Relaxed crystal structures

AgCuF3 (Pnma), relaxed in PBE:
{"group": "Pbnm", "cell": {"a": 5.788, "b": 6.134, "c": 7.666}, "sites": [["Ag", "4c", 0.992, 0.0538, 0.25], ["Cu", "4b", 0.5, 0, 0], ["F", "4c", 0.0739, 0.4826, 0.25], ["F", "8d", 0.7237, 0.3379, 0.0357]]}

AgF4 (I4/mmm), relaxed in PBE:
{"group": "I4/mmm", "cell": {"a": 4.118, "c": 9.238}, "sites": [["Ag", "2a", 0, 0, 0], ["F", "4c", 0, 0.5, 0], ["F", "4e", 0, 0, 0.2055]]}

AgF4 (Im-3m), relaxed in PBE:
{"group": "Im-3m", "cell": {"a": 8.223}, "sites": [["Ag", "6b", 0, 0.5, 0.5], ["F", "12d", 0.25, 0, 0.5], ["F", "12e", 0.2691, 0, 0]]}

AgF4 (R-3), relaxed in PBE:
{"group": "R-3", "cell": {"a": 11.46, "c": 6.482}, "sites": [["Ag", "9e", 0.5, 0, 0], ["F", "18f", 0.9684, 0.2203, 0.425], ["F", "18f", 0.1898, 0.0457, 0.84]]}

AgF4 (R-3m), relaxed in PBE:
{"group": "R-3m", "cell": {"a": 7.912, "c": 15.867}, "sites": [["Ag", "9e", 0.5, 0, 0], ["F", "18h", 0.4244, 0.2122, 0.982], ["F", "18h", 0.5241, 0.0482, 0.1177]]}

AgF4 (Cmc21), relaxed in PBE:
{"group": "Cmc2_1", "cell": {"a": 4.175, "b": 15.147, "c": 5.585}, "sites": [["Ag", "4a", 0, 0.0879, 0.25], ["F", "4a", 0.5, 0.0829, 0.2491], ["F", "4a", 0, 0.0304, 0.9184], ["F", "4a", 0, 0.1507, 0.5426], ["F", "4a", 0, 0.1954, 0.078]]}
